Relaxed structures from a DFT study of a vacancy of Hf in free-standing monolayer 1T-HfS2

They can include metastable forms and reference structures, such as a clean host or a free molecule. Learned potentials proposed many of the starting structures, and made any amorphous part.

A slab (Hf35S72, charge +2), relaxed in HSE06:
107
Lattice="21.8967 0 0 -10.9484 18.9631 0 0 0 19" pbc="T T F"
S 1.986 1.024 7.71
S -0.12 4.322 7.826
S 3.731 4.261 7.857
S 5.557 1.03 7.989
S 18.099 4.274 7.992
S -1.881 7.441 7.971
S 1.855 7.433 7.952
S -3.687 10.572 8.049
S 0.017 10.59 8.015
S 9.147 1.033 8.143
S 7.326 4.199 8.072
S 5.503 7.384 8.058
S 9.135 7.367 8.15
S 16.353 7.407 8.061
S 14.545 10.535 8.135
S 3.7 10.576 8.079
S -5.528 13.691 8.127
S -1.817 13.731 8.076
S 1.879 13.742 8.111
S -3.66 16.854 8.106
S 0.044 16.873 8.141
S 12.847 1.036 8.19
S 16.571 1.013 8.223
S 10.956 4.193 8.154
S 14.584 4.196 8.154
S 12.746 7.368 8.157
S 7.339 10.537 8.167
S 10.939 10.543 8.239
S 5.567 13.737 8.21
S -7.505 16.675 8.211
S 3.753 16.888 8.204
S 12.708 13.721 8.326
S 9.176 13.753 8.383
S 7.567 16.844 8.434
S 20.511 1.112 8.58
Hf 1.816 3.085 8.978
Hf 3.607 0.067 9.199
Hf 0.031 6.375 9.321
Hf 5.445 3.156 9.416
Hf -1.946 3.463 9.365
Hf 3.61 6.285 9.415
Hf -3.69 6.446 9.438
Hf -1.808 9.524 9.419
Hf 1.83 9.504 9.443
Hf 7.274 6.289 9.524
Hf 5.449 9.424 9.535
Hf -5.473 9.498 9.513
Hf 3.66 12.641 9.548
Hf -3.635 12.66 9.494
Hf 0.013 12.66 9.491
Hf -5.446 15.829 9.521
Hf -1.807 15.81 9.537
Hf 7.274 -0.002 9.575
Hf 10.946 0.007 9.588
Hf 9.108 3.14 9.561
Hf 12.766 3.16 9.603
Hf 16.408 3.215 9.61
Hf 10.927 6.283 9.597
Hf 14.572 6.323 9.566
Hf 9.118 9.412 9.637
Hf 12.763 9.429 9.63
Hf 7.278 12.517 9.648
Hf 14.632 12.559 9.585
Hf 1.841 15.809 9.58
Hf 5.481 15.815 9.635
Hf 14.613 0.02 9.663
Hf 18.276 0.092 9.722
Hf 10.959 12.53 9.783
Hf -8.983 15.587 9.949
S 11.088 17.771 9.856
Hf 9.006 15.555 10.056
S -0.257 1.815 10.226
S 3.457 2.105 10.681
S 1.761 5.123 10.67
S 0.002 8.425 10.829
S 7.21 2.12 10.941
S 5.393 5.217 10.88
S -1.796 5.379 10.858
S 3.602 8.378 10.892
S -3.619 8.465 10.908
S -1.81 11.593 10.905
S 1.822 11.579 10.926
S -5.589 17.958 10.874
S 10.934 2.102 11.018
S 14.628 2.132 11.045
S 18.312 2.25 10.996
S 9.081 5.242 10.994
S 12.781 5.264 11.024
S 16.466 5.331 10.962
S 7.247 8.37 10.996
S 14.64 8.419 10.998
S 5.438 11.54 11.019
S -5.428 11.578 10.982
S 0.011 14.744 10.969
S -3.653 14.756 10.952
S 3.678 14.75 11.023
S -1.83 17.902 10.988
S 1.863 17.908 11.034
S 10.945 8.379 11.056
S 9.082 11.496 11.123
S 12.844 11.514 11.101
S -9.131 17.893 11.068
S 5.59 17.949 11.111
S -7.159 14.664 11.169
S 9.478 17.809 11.194
S 7.193 14.64 11.268
S 10.999 14.607 11.29

A slab (Hf35S72, charge +1, net moment 1 μB), relaxed in HSE06:
107
Lattice="21.8967 0 0 -10.9484 18.9631 0 0 0 19" pbc="T T F"
S 0.001 4.269 7.842
S 1.856 1.036 7.99
S 20.041 1.035 7.989
S 3.746 4.269 7.962
S 18.151 4.269 7.961
S -1.855 7.413 7.995
S 1.856 7.413 7.995
S 5.52 1.046 8.062
S 16.377 1.046 8.062
S 7.336 4.219 8.105
S 10.948 4.212 8.15
S 14.561 4.219 8.104
S 5.513 7.4 8.08
S 9.143 7.386 8.15
S 12.754 7.386 8.15
S 16.383 7.4 8.08
S 7.334 10.54 8.141
S 14.563 10.54 8.141
S -3.677 10.559 8.085
S 0 10.569 8.052
S 3.677 10.558 8.085
S -1.835 13.725 8.113
S 1.835 13.725 8.113
S -3.667 16.872 8.142
S 3.666 16.872 8.141
S 9.118 1.044 8.165
S 12.779 1.044 8.165
S 10.948 10.56 8.209
S -5.515 13.707 8.152
S 5.515 13.707 8.151
S -7.457 16.754 8.225
S 7.457 16.753 8.224
S 0 16.871 8.15
S 9.165 13.754 8.282
S 12.731 13.755 8.282
Hf 1.837 3.134 9.208
Hf 20.061 3.133 9.206
Hf 3.617 0.102 9.358
Hf 18.28 0.102 9.356
Hf 0 6.309 9.362
Hf 5.468 3.187 9.489
Hf 16.429 3.186 9.488
Hf -3.623 6.308 9.455
Hf 3.623 6.308 9.455
Hf 7.294 6.318 9.544
Hf 14.603 6.318 9.543
Hf -5.449 9.449 9.537
Hf 5.449 9.448 9.538
Hf -1.817 9.48 9.47
Hf 1.817 9.48 9.47
Hf -3.644 12.643 9.533
Hf 0 12.639 9.521
Hf 3.644 12.643 9.532
Hf 7.284 0.018 9.616
Hf 10.948 0.015 9.596
Hf 14.613 0.018 9.616
Hf 9.121 3.16 9.578
Hf 12.776 3.16 9.578
Hf 10.949 6.3 9.592
Hf 9.125 9.447 9.618
Hf 12.771 9.448 9.618
Hf 7.265 12.559 9.579
Hf 14.631 12.559 9.579
Hf -5.438 15.842 9.555
Hf -1.816 15.808 9.575
Hf 1.816 15.808 9.574
Hf 5.437 15.842 9.554
Hf 10.948 12.585 9.711
S 10.949 18.007 9.738
Hf -8.971 15.645 9.885
Hf 8.97 15.644 9.885
S 3.585 2.134 10.832
S 18.312 2.133 10.831
S 0 2.298 10.773
S -1.789 5.222 10.794
S 1.789 5.223 10.794
S 5.432 5.266 10.93
S 16.465 5.266 10.93
S -3.621 8.412 10.923
S 0 8.394 10.864
S 3.621 8.412 10.924
S -1.82 11.575 10.941
S 1.82 11.575 10.941
S -5.572 17.95 10.949
S 5.572 17.95 10.948
S 7.255 2.134 10.988
S 10.949 2.116 11.021
S 14.642 2.134 10.988
S 9.105 5.269 11.006
S 12.792 5.269 11.006
S 7.268 8.413 10.999
S 10.948 8.41 11.044
S 14.629 8.413 10.999
S -5.453 11.577 10.996
S 5.453 11.577 10.996
S 0 14.738 10.99
S -3.666 14.751 10.989
S 3.666 14.751 10.989
S -9.297 17.924 11.021
S -1.839 17.907 11.017
S 1.839 17.906 11.017
S 9.298 17.924 11.02
S 9.085 11.556 11.071
S 12.812 11.556 11.07
S -7.205 14.698 11.155
S 7.205 14.698 11.156
S 10.948 14.716 11.158

A slab (Hf35S72, charge +1, net moment 1 μB), relaxed in HSE06:
107
Lattice="21.8967 0 0 -10.9484 18.9631 0 0 0 19" pbc="T T F"
S 19.871 1.164 7.381
S 16.3 1.077 7.754
S 18.161 4.306 7.75
S 0.2 4.247 7.856
S -1.834 7.419 7.919
S 7.373 16.66 7.878
S 3.61 16.837 7.928
S 12.73 1.055 8.006
S 14.558 4.238 7.959
S 1.894 7.389 7.981
S 16.396 7.412 8.01
S 3.679 10.521 8.011
S -0.016 10.558 7.986
S 5.501 13.628 7.999
S 1.799 13.695 7.99
S -0.061 16.863 8.048
S 9.056 1.052 8.135
S 3.746 4.202 8.082
S 10.92 4.221 8.087
S 5.521 7.366 8.072
S 9.128 7.377 8.138
S 12.754 7.4 8.095
S 7.333 10.504 8.085
S -3.692 10.583 8.052
S 9.183 13.618 8.111
S -1.884 13.726 8.077
S 7.275 4.191 8.17
S 10.957 10.571 8.191
S 14.562 10.594 8.151
S -5.548 13.784 8.213
S -3.766 16.867 8.205
S 5.288 0.98 8.388
S 12.739 13.889 8.409
S -7.496 16.963 8.53
Hf 18.307 0.055 8.842
S 1.364 0.942 8.758
Hf 20.053 3.078 8.833
S 10.812 17.303 8.77
Hf 16.442 3.148 9.255
Hf -0.037 6.342 9.302
Hf 5.435 15.822 9.321
Hf 12.791 3.144 9.445
Hf -3.628 6.297 9.362
Hf 14.62 6.312 9.449
Hf -1.841 9.496 9.418
Hf 1.802 9.5 9.398
Hf -0.025 12.655 9.442
Hf 3.621 12.65 9.406
Hf 1.802 15.807 9.421
Hf 3.679 18.954 9.366
Hf 10.947 0 9.489
Hf 1.952 3.379 9.489
Hf 10.971 6.307 9.545
Hf 3.698 6.406 9.486
Hf -5.475 9.48 9.498
Hf 5.473 9.481 9.495
Hf -3.674 12.65 9.542
Hf 7.248 12.555 9.51
Hf 8.995 15.58 9.518
Hf -1.846 15.818 9.538
Hf 7.267 0.008 9.618
Hf 9.144 3.155 9.56
Hf 7.326 6.311 9.581
Hf 9.144 9.462 9.595
Hf 12.787 9.465 9.578
Hf 14.575 12.663 9.636
Hf 5.511 3.139 9.671
Hf 10.984 12.618 9.699
Hf -5.496 15.814 9.739
S 0.13 1.663 10.237
Hf -9.104 15.881 10.168
S 9.576 18.022 10.246
Hf -7.36 18.906 10.156
S 18.439 1.998 10.468
S -1.793 5.074 10.593
S 5.654 17.982 10.604
S 14.708 2.094 10.782
S 16.491 5.177 10.782
S -3.616 8.369 10.847
S -0.009 8.394 10.806
S 3.668 14.771 10.817
S 1.887 17.91 10.846
S 11.006 2.097 10.933
S 12.828 5.233 10.91
S 1.766 5.348 10.89
S 14.637 8.377 10.943
S 3.614 8.459 10.908
S -1.807 11.565 10.897
S 1.818 11.588 10.851
S 5.423 11.595 10.919
S 0.026 14.744 10.896
S 7.194 14.757 10.915
S 5.449 5.334 10.993
S 9.147 5.264 10.996
S 7.267 8.44 10.979
S 10.961 8.401 11.007
S -5.448 11.551 10.986
S 9.05 11.571 11.015
S -3.609 14.726 11.03
S -1.783 17.908 10.975
S 7.339 2.124 11.058
S 3.58 2.302 11.122
S 12.781 11.542 11.08
S 10.748 14.714 11.147
S -7.212 14.656 11.248
S -5.35 17.886 11.237
S -8.923 17.799 11.619

A slab (Hf35S72, charge -1, net moment 1 μB), relaxed in r2SCAN+rVV10:
107
Lattice="21.7999 0 0 -10.8999 18.8793 0 0 0 19" pbc="T T F"
S 19.803 1.1 7.582
S 18.116 4.263 7.824
S 16.262 1.048 7.86
S 0.147 4.256 7.893
S 7.282 16.645 7.903
S 12.671 1.044 8.013
S 14.504 4.212 7.971
S -1.82 7.375 7.971
S 1.864 7.36 8.014
S 16.342 7.365 8.018
S -0.012 10.505 8.022
S 3.645 10.484 8.032
S 1.796 13.63 8.025
S 5.453 13.593 8.016
S 3.606 16.754 7.977
S 9.024 1.041 8.111
S 3.711 4.183 8.063
S 7.252 4.178 8.127
S 10.877 4.196 8.064
S 5.474 7.333 8.064
S 9.084 7.337 8.092
S 12.704 7.356 8.065
S -3.657 10.524 8.062
S 7.278 10.466 8.066
S 10.908 10.5 8.118
S 14.519 10.521 8.112
S 9.111 13.578 8.081
S -1.858 13.655 8.087
S -0.049 16.779 8.06
S -5.492 13.699 8.174
S 12.709 13.731 8.247
S -3.713 16.784 8.175
S 5.296 0.992 8.294
S 10.96 16.753 8.287
S -7.353 16.89 8.385
S 1.362 0.979 8.701
Hf 19.991 3.034 8.988
Hf 7.375 18.872 9.109
Hf 16.383 3.111 9.309
Hf 12.734 3.13 9.443
Hf -3.61 6.258 9.409
Hf -0.03 6.291 9.381
Hf 14.555 6.28 9.445
Hf 1.803 9.451 9.446
Hf 5.466 15.743 9.41
Hf 3.678 18.865 9.393
Hf 9.093 3.14 9.531
Hf 1.914 3.317 9.497
Hf 7.282 6.288 9.541
Hf 10.917 6.29 9.512
Hf 3.672 6.363 9.493
Hf -1.829 9.445 9.46
Hf 9.091 9.444 9.53
Hf 12.721 9.443 9.536
Hf 16.343 9.439 9.498
Hf 5.468 9.474 9.494
Hf -3.659 12.593 9.549
Hf -0.013 12.6 9.477
Hf 3.631 12.596 9.459
Hf 7.28 12.611 9.494
Hf -1.84 15.745 9.548
Hf 1.815 15.739 9.455
Hf 9.095 15.758 9.504
Hf 0.002 18.874 9.493
Hf 7.224 0.004 9.586
Hf 5.461 3.121 9.613
Hf 10.898 12.608 9.584
Hf 14.496 12.619 9.596
Hf -5.497 15.744 9.688
Hf 12.659 15.824 9.898
Hf -7.365 18.832 10.011
S 0.169 1.67 10.297
S 18.303 2.079 10.617
S -1.79 5.087 10.703
S 5.529 17.872 10.748
S 9.034 17.871 10.71
S 14.606 2.094 10.82
S 16.39 5.178 10.819
S 10.94 2.096 10.929
S 12.752 5.22 10.904
S 1.767 5.308 10.928
S -3.613 8.339 10.881
S 14.553 8.349 10.932
S -0.009 8.373 10.863
S 3.612 8.409 10.924
S -1.806 11.519 10.927
S 1.81 11.536 10.896
S 5.422 11.536 10.923
S 0.017 14.681 10.926
S 3.635 14.696 10.873
S 7.198 14.676 10.914
S 1.849 17.836 10.879
S 7.296 2.114 11.021
S 9.101 5.244 10.967
S 5.44 5.298 10.974
S 7.254 8.4 10.956
S 10.903 8.371 10.965
S -5.434 11.497 10.977
S 9.042 11.519 10.975
S 12.705 11.501 11.014
S -3.604 14.666 11.023
S -1.793 17.836 10.975
S 3.611 2.259 11.103
S -7.223 14.605 11.136
S 10.773 14.628 11.097
S -5.365 17.821 11.174
S -8.951 17.704 11.418

A slab (Hf35S72, charge -1, net moment 1 μB), relaxed in r2SCAN+rVV10:
107
Lattice="21.7999 0 0 -10.8999 18.8793 0 0 0 19" pbc="T T F"
S 1.954 1.152 7.827
S 5.532 1.059 7.963
S 19.844 1.064 8.035
S -0.03 4.222 7.978
S 3.666 4.234 7.972
S 7.293 4.203 8.031
S 18.134 4.208 8.031
S -1.821 7.357 8.023
S 1.81 7.368 8.012
S 5.474 7.375 8.029
S 16.332 7.352 8.038
S -3.635 10.493 8.039
S 0.005 10.508 8.041
S -5.459 13.624 8.049
S -7.327 16.679 8.01
S 9.091 1.04 8.085
S 12.718 1.038 8.114
S 16.307 1.032 8.1
S 10.904 4.191 8.074
S 14.514 4.191 8.068
S 12.708 7.347 8.065
S 9.093 7.355 8.062
S 3.646 10.516 8.056
S 7.288 10.523 8.081
S 10.894 10.511 8.1
S 14.518 10.489 8.051
S 12.674 13.636 8.093
S -1.806 13.651 8.055
S 1.832 13.659 8.083
S 5.476 13.667 8.118
S -3.621 16.789 8.051
S 0.015 16.79 8.092
S 3.66 16.792 8.122
S 9.11 13.761 8.23
S 7.404 16.704 8.212
Hf 3.569 0.078 9.192
S 11.141 17.566 9.222
Hf 1.735 3.047 9.394
Hf 5.406 3.16 9.413
Hf 3.598 6.253 9.424
Hf 7.236 0.012 9.527
Hf 10.903 0.015 9.541
Hf 18.25 0.055 9.491
Hf -1.745 3.035 9.471
Hf 9.067 3.14 9.499
Hf 12.726 3.142 9.524
Hf 16.389 3.15 9.485
Hf -3.597 6.242 9.46
Hf -0.002 6.249 9.462
Hf 7.251 6.287 9.471
Hf 10.899 6.276 9.503
Hf 14.546 6.282 9.488
Hf -5.423 9.4 9.478
Hf -1.808 9.422 9.472
Hf 1.817 9.425 9.474
Hf 5.432 9.422 9.491
Hf 9.081 9.424 9.518
Hf 12.715 9.423 9.513
Hf -7.23 12.526 9.488
Hf -3.622 12.588 9.47
Hf 0.009 12.58 9.495
Hf 3.642 12.594 9.517
Hf 7.265 12.574 9.526
Hf -1.812 15.742 9.51
Hf 1.816 15.747 9.545
Hf -5.433 15.77 9.46
Hf 14.569 0.023 9.592
Hf 10.881 12.57 9.587
Hf -8.986 15.599 9.593
Hf 5.44 15.783 9.569
Hf 9.007 15.735 9.909
S -9.27 17.846 10.747
S 3.625 2.032 10.808
S -5.545 17.856 10.844
S 7.23 2.117 10.914
S 0.034 2.178 10.858
S 1.833 5.244 10.857
S 5.432 5.231 10.883
S -1.817 5.267 10.897
S 9.068 5.251 10.93
S 12.717 5.259 10.944
S 16.356 5.26 10.923
S -3.63 8.4 10.91
S 0.004 8.392 10.9
S 3.634 8.387 10.902
S 7.256 8.38 10.932
S 10.901 8.386 10.95
S 14.546 8.391 10.929
S -5.44 11.541 10.924
S -1.82 11.538 10.914
S 1.816 11.533 10.93
S -3.649 14.686 10.915
S 10.885 2.114 10.962
S 14.537 2.133 10.974
S 18.162 2.132 10.953
S 5.453 11.535 10.953
S 9.07 11.512 10.987
S 12.753 11.519 10.958
S -7.209 14.676 10.983
S -0.009 14.677 10.951
S 3.635 14.678 10.978
S -1.841 17.827 10.951
S 1.795 17.827 10.986
S 5.439 17.835 11.003
S 7.202 14.639 11.121
S 10.97 14.621 11.072
S 8.9 17.825 11.173

A slab (Hf35S72, charge -1, net moment 1 μB), relaxed in HSE06:
107
Lattice="21.8967 0 0 -10.9484 18.9631 0 0 0 19" pbc="T T F"
S 1.977 1.168 7.852
S 5.559 1.066 7.996
S 19.92 1.092 8.018
S -0.024 4.249 7.995
S 18.211 4.236 8.045
S 3.686 4.259 8.004
S -1.827 7.397 8.045
S 1.82 7.406 8.04
S -7.369 16.751 8.047
S 9.129 1.044 8.12
S 12.772 1.041 8.142
S 16.367 1.039 8.107
S 7.325 4.22 8.065
S 10.949 4.207 8.104
S 14.575 4.21 8.088
S 5.5 7.409 8.06
S 9.132 7.384 8.091
S 12.762 7.378 8.09
S 16.401 7.389 8.059
S -3.652 10.544 8.066
S 14.581 10.535 8.076
S 0.005 10.559 8.071
S 3.661 10.563 8.086
S 7.319 10.567 8.108
S 10.941 10.552 8.125
S -5.485 13.686 8.078
S -1.815 13.715 8.088
S 1.838 13.721 8.113
S 5.501 13.723 8.142
S 12.73 13.695 8.123
S -3.638 16.866 8.085
S 0.012 16.865 8.125
S 3.671 16.866 8.146
S 9.15 13.81 8.25
S 7.439 16.765 8.22
Hf 3.58 0.087 9.215
S 11.165 17.622 9.252
Hf 1.741 3.064 9.416
Hf 5.426 3.176 9.444
Hf 18.335 0.065 9.457
Hf -1.748 3.053 9.477
Hf 9.106 3.154 9.53
Hf 12.783 3.155 9.546
Hf 16.466 3.167 9.496
Hf -3.613 6.272 9.473
Hf -0.002 6.278 9.483
Hf 3.613 6.284 9.452
Hf 7.282 6.315 9.5
Hf 10.947 6.302 9.527
Hf 14.611 6.309 9.507
Hf -5.447 9.443 9.5
Hf -1.817 9.465 9.496
Hf 1.823 9.469 9.5
Hf 5.454 9.462 9.516
Hf 9.121 9.462 9.542
Hf 12.772 9.461 9.535
Hf -7.262 12.58 9.512
Hf -3.639 12.645 9.496
Hf 0.007 12.638 9.523
Hf 3.657 12.652 9.54
Hf -5.46 15.843 9.486
Hf -1.821 15.813 9.542
Hf 7.265 0.014 9.56
Hf 10.95 0.015 9.569
Hf 14.634 0.023 9.614
Hf 7.292 12.623 9.55
Hf 10.93 12.618 9.609
Hf -9.029 15.664 9.627
Hf 1.825 15.817 9.572
Hf 5.466 15.857 9.582
Hf 9.048 15.783 9.915
S 3.637 2.041 10.833
S -9.335 17.912 10.763
S 7.261 2.127 10.942
S 18.246 2.128 10.947
S 0.027 2.23 10.888
S -1.83 5.293 10.907
S 1.84 5.274 10.877
S 5.456 5.257 10.909
S 16.431 5.281 10.934
S -3.648 8.437 10.926
S 0.002 8.432 10.921
S 3.65 8.429 10.926
S 14.611 8.426 10.947
S -5.467 11.59 10.945
S -1.83 11.591 10.937
S -3.67 14.751 10.939
S -5.574 17.936 10.867
S 10.936 2.123 10.986
S 14.607 2.144 10.988
S 9.11 5.275 10.954
S 12.776 5.282 10.963
S 7.288 8.418 10.955
S 10.95 8.421 10.97
S 1.825 11.587 10.952
S 5.477 11.588 10.975
S 9.108 11.56 11.006
S 12.809 11.566 10.977
S -7.245 14.736 11.008
S -0.008 14.744 10.976
S 3.657 14.747 10.995
S -1.848 17.907 10.979
S 1.808 17.908 11.008
S 5.484 17.921 11.001
S 7.236 14.707 11.135
S 11.012 14.672 11.093
S 8.978 17.913 11.148

A slab (Hf35S72, charge -2), relaxed in r2SCAN+rVV10:
107
Lattice="21.7999 0 0 -10.8999 18.8793 0 0 0 19" pbc="T T F"
S 19.775 1.078 7.687
S 16.289 1.041 7.913
S 0.126 4.267 7.915
S 18.122 4.263 7.868
S 12.666 1.046 7.997
S 3.703 4.196 8.049
S 10.881 4.2 8.035
S 14.515 4.213 7.976
S -1.82 7.377 8.011
S 1.854 7.368 8.037
S 16.357 7.363 8.041
S 5.444 13.61 8.038
S 3.61 16.744 7.995
S 7.266 16.699 7.961
S 9.028 1.04 8.078
S 7.252 4.187 8.093
S 5.465 7.343 8.057
S 9.083 7.342 8.065
S 12.716 7.357 8.052
S -3.646 10.516 8.089
S -0.013 10.504 8.057
S 3.638 10.492 8.052
S 7.27 10.473 8.058
S 10.913 10.489 8.088
S 14.54 10.506 8.115
S -1.85 13.643 8.104
S 1.796 13.625 8.051
S 9.093 13.591 8.07
S 10.971 16.636 8.118
S -0.043 16.768 8.057
S 5.309 1.006 8.243
S 12.747 13.646 8.177
S -5.474 13.678 8.169
S -3.697 16.774 8.151
S -7.3 16.905 8.296
S 1.353 0.999 8.686
Hf 19.993 3.01 9.038
Hf 16.385 3.095 9.333
Hf 7.399 18.843 9.325
Hf 12.734 3.13 9.428
Hf -0.032 6.285 9.419
Hf 14.559 6.278 9.45
Hf 3.681 18.868 9.383
Hf 7.214 0.001 9.544
Hf 9.089 3.14 9.493
Hf 1.914 3.314 9.495
Hf -3.608 6.249 9.453
Hf 7.282 6.292 9.516
Hf 10.919 6.296 9.483
Hf 3.674 6.367 9.496
Hf -1.827 9.442 9.501
Hf 16.342 9.438 9.522
Hf 1.806 9.454 9.476
Hf 5.477 9.488 9.496
Hf 9.093 9.457 9.505
Hf 12.723 9.452 9.522
Hf -0.009 12.605 9.511
Hf 3.642 12.605 9.488
Hf 7.299 12.645 9.496
Hf 10.893 12.63 9.531
Hf -1.845 15.749 9.546
Hf 1.823 15.746 9.472
Hf 5.489 15.749 9.462
Hf 9.151 15.852 9.497
Hf 0.001 18.873 9.474
Hf 5.457 3.115 9.576
Hf -3.658 12.593 9.567
Hf 14.497 12.623 9.612
Hf -5.514 15.738 9.665
Hf 12.618 15.829 9.674
Hf -7.391 18.819 9.962
S 0.187 1.675 10.313
S 18.287 2.131 10.703
S 14.579 2.098 10.827
S -1.784 5.104 10.755
S 16.372 5.187 10.846
S 5.441 17.862 10.818
S 10.928 2.102 10.906
S 9.101 5.242 10.937
S 12.737 5.221 10.891
S 1.781 5.305 10.943
S -3.615 8.341 10.917
S 14.54 8.348 10.938
S -0.001 8.376 10.9
S 3.625 8.405 10.935
S 7.266 8.398 10.941
S 10.899 8.369 10.942
S 1.816 11.538 10.928
S 5.433 11.534 10.934
S 0.011 14.691 10.942
S 3.625 14.696 10.905
S 7.22 14.671 10.924
S 1.826 17.846 10.88
S 8.919 17.818 10.881
S 7.297 2.114 10.985
S 5.452 5.292 10.955
S -5.429 11.493 10.998
S -1.805 11.525 10.959
S 9.063 11.521 10.955
S 12.692 11.5 10.999
S 10.826 14.643 11.034
S -3.61 14.677 11.02
S -1.803 17.848 10.956
S 3.63 2.245 11.079
S -7.244 14.627 11.084
S -5.369 17.826 11.132
S -8.955 17.663 11.313

A slab (Hf35S72, charge +2), relaxed in HSE06:
107
Lattice="21.8967 0 0 -10.9484 18.9631 0 0 0 19" pbc="T T F"
S 19.888 1.16 7.31
S 16.293 1.093 7.634
S 18.149 4.307 7.633
S 0.227 4.199 7.806
S -1.85 7.407 7.766
S 1.898 7.365 7.836
S 3.694 10.511 7.835
S -0.019 10.552 7.805
S 5.52 13.638 7.839
S 1.802 13.705 7.806
S 7.427 16.668 7.809
S 3.609 16.863 7.768
S 12.722 1.072 7.898
S 14.538 4.249 7.857
S 5.539 7.35 7.949
S 16.381 7.412 7.897
S -3.707 10.581 7.909
S -1.892 13.735 7.927
S -0.067 16.884 7.909
S 10.898 4.226 8.009
S 12.738 7.414 8.009
S 7.354 10.494 7.951
S 9.044 1.061 8.058
S 3.685 4.165 8.056
S 7.248 4.174 8.108
S 9.123 7.376 8.055
S 10.958 10.601 8.109
S 14.552 10.602 8.059
S 9.184 13.691 8.059
S -5.549 13.794 8.128
S -3.771 16.873 8.127
S 5.27 0.944 8.381
S 12.766 13.928 8.382
S -7.475 16.959 8.541
Hf 18.274 0.082 8.738
Hf 20.014 3.097 8.737
S 1.166 0.601 8.834
S 11.012 17.655 8.834
Hf 16.417 3.165 9.145
Hf -0.064 6.383 9.147
Hf 5.389 15.828 9.149
Hf 14.612 0.008 9.249
Hf 18.249 6.306 9.248
Hf 1.807 9.506 9.213
Hf 3.62 12.646 9.214
Hf -1.844 9.507 9.251
Hf -0.016 12.652 9.253
Hf 1.794 15.807 9.253
Hf 10.953 0.006 9.387
Hf 12.778 3.155 9.351
Hf 14.606 6.321 9.351
Hf 3.72 6.426 9.351
Hf 5.474 9.482 9.351
Hf 16.42 9.476 9.386
Hf 7.244 12.53 9.354
Hf -3.656 12.633 9.405
Hf -1.82 15.814 9.405
Hf 9.136 3.159 9.497
Hf 1.898 3.491 9.544
Hf 7.327 6.31 9.504
Hf 10.966 6.312 9.464
Hf 9.148 9.464 9.505
Hf 12.782 9.473 9.498
Hf 8.875 15.575 9.547
Hf 7.299 0.008 9.559
Hf 5.495 3.137 9.615
Hf 10.98 12.637 9.617
Hf 14.592 12.639 9.56
Hf -5.42 15.772 9.688
S 0.122 1.677 10.212
Hf -8.983 15.835 10.213
S 9.559 18.02 10.213
Hf -7.256 18.826 10.212
S 18.411 2.014 10.367
S -1.793 5.096 10.472
S 5.639 17.969 10.473
S -0.004 8.408 10.643
S 3.665 14.764 10.644
S 14.702 2.093 10.675
S 16.488 5.186 10.675
S -3.597 8.379 10.712
S -1.776 11.557 10.736
S 1.825 11.589 10.665
S 0.052 14.724 10.737
S 1.894 17.89 10.713
S 11.008 2.091 10.845
S 12.826 5.238 10.821
S 1.762 5.449 10.837
S 14.643 8.385 10.845
S 3.605 8.481 10.756
S 5.406 11.601 10.758
S 7.111 14.714 10.84
S 5.427 5.345 10.906
S 9.14 5.272 10.922
S 10.953 8.413 10.922
S 7.248 8.458 10.868
S -5.414 11.538 10.878
S 9.034 11.591 10.908
S -3.546 14.69 10.932
S -1.75 17.884 10.878
S 7.333 2.125 10.999
S 3.511 2.259 11.034
S 12.776 11.551 11.001
S 10.749 14.794 11.036
S -7.124 14.6 11.231
S -5.257 17.834 11.23
S -8.805 17.726 11.69
